Relaxed surfaces of HfZrCN (P4/mmm)

Miller indices refer to the conventional cell with roughly a = 3.3 Å, c = 4.6 Å. A slab's termination, or an adsorbate's site, needn't be the most stable one. Unless it was free, the lattice is the bulk crystal's, which may come from another functional.

A (110) slab (4 C, 4 Hf, 4 N and 4 Zr atoms), relaxed in r2SCAN:
16
Lattice="4.6158 0 0 0 4.6138 0 0 0 21.9207" pbc="T T F"
N 2.308 0 7.539
C 0 2.307 7.46
Hf 0 0 7.606
Zr 2.308 2.307 7.599
N 2.308 2.307 9.733
C 0 0 9.757
Hf 0 2.307 9.845
Zr 2.308 0 9.858
Hf 0 0 12.076
Zr 2.308 2.307 12.063
N 2.308 0 12.188
C 0 2.307 12.163
Zr 2.308 0 14.322
Hf 0 2.307 14.315
N 2.308 2.307 14.382
C 0 0 14.461

A (110) slab with CO added as an adsorbate (9 C, 8 Hf, 8 N, 1 O and 8 Zr atoms), relaxed in r2SCAN with the first 16 atoms held:
34
Lattice="4.6158 4.6138 0 -4.6158 4.6138 0 0 0 21.9207" pbc="T T F"
C 0 2.307 6.21
C 0 6.921 6.21
Zr -2.308 2.307 6.349
Zr 2.308 2.307 6.349
N -2.308 4.614 6.289
N 2.308 4.614 6.289
Hf 0 0 6.356
Hf 0 4.614 6.356
C 0 0 8.507
N -2.308 2.307 8.483
N 2.308 2.307 8.483
C 0 4.614 8.507
Hf 0 2.307 8.595
Zr -2.308 4.614 8.608
Zr 2.308 4.614 8.608
Hf 0 6.921 8.595
Zr -2.316 2.317 10.835
Hf -0.015 4.617 10.811
Zr -2.298 6.9 10.817
C -0.001 2.306 10.904
N 2.314 4.613 10.946
C -0.001 6.921 10.906
Hf 0.008 9.208 10.861
N -2.307 4.613 10.963
Hf 0.016 2.347 13.044
N -2.257 2.278 13.108
N 2.302 2.312 13.11
Zr 2.261 4.617 13.068
Hf -0.048 6.867 13.132
C -0.007 0.04 13.165
Zr -2.243 4.605 13.219
C 0.007 4.612 13.214
C 0.357 8.635 14.418
O -3.3 4.54 15.138

A (110) slab with CO added as an adsorbate (9 C, 8 Hf, 8 N, 1 O and 8 Zr atoms), relaxed in r2SCAN with the first 16 atoms held:
34
Lattice="4.6158 4.6138 0 -4.6158 4.6138 0 0 0 21.9207" pbc="T T F"
C 0 2.307 6.21
C 0 6.921 6.21
Zr -2.308 2.307 6.349
Zr 2.308 2.307 6.349
N -2.308 4.614 6.289
N 2.308 4.614 6.289
Hf 0 0 6.356
Hf 0 4.614 6.356
C 0 0 8.507
N -2.308 2.307 8.483
N 2.308 2.307 8.483
C 0 4.614 8.507
Hf 0 2.307 8.595
Zr -2.308 4.614 8.608
Zr 2.308 4.614 8.608
Hf 0 6.921 8.595
Zr -2.298 2.302 10.836
Zr 2.291 2.322 10.817
Hf 0.006 4.604 10.808
C 0 2.31 10.925
N -2.314 4.616 10.936
N 2.314 4.615 10.94
Hf 4.599 4.625 10.861
C 0.002 6.925 10.91
N -2.341 2.355 13.107
Zr -2.257 4.623 13.057
N -2.297 6.922 13.115
Hf -0.003 6.88 13.051
Hf 0.007 2.376 13.175
C -4.577 4.604 13.17
C -0.003 4.623 13.217
Zr 2.254 4.583 13.156
C 4.05 5.016 14.418
O -0.046 1.358 15.13

A (110) slab with CO added as an adsorbate (9 C, 8 Hf, 8 N, 1 O and 8 Zr atoms), relaxed in r2SCAN with the first 16 atoms held:
34
Lattice="4.6158 4.6138 0 -4.6158 4.6138 0 0 0 21.9207" pbc="T T F"
C 0 2.307 6.21
C 0 6.921 6.21
Zr -2.308 2.307 6.349
Zr 2.308 2.307 6.349
N -2.308 4.614 6.289
N 2.308 4.614 6.289
Hf 0 0 6.356
Hf 0 4.614 6.356
C 0 0 8.507
N -2.308 2.307 8.483
N 2.308 2.307 8.483
C 0 4.614 8.507
Hf 0 2.307 8.595
Zr -2.308 4.614 8.608
Zr 2.308 4.614 8.608
Hf 0 6.921 8.595
Hf 0 0.017 10.84
Zr -2.293 2.307 10.826
Zr 2.293 2.307 10.826
Hf 0 4.598 10.839
C 0 2.307 10.885
N -2.308 4.614 10.947
N 2.308 4.614 10.947
C 0 6.921 10.902
Hf 0.001 2.307 13.125
Zr -2.307 4.613 13.078
Zr 2.307 4.615 13.078
N -2.289 6.921 13.129
Hf -0.001 6.92 13.058
N 2.29 6.921 13.129
C 0 4.628 13.206
C 0 9.211 13.206
C 0.006 2.231 15.465
O 0.01 2.167 16.6
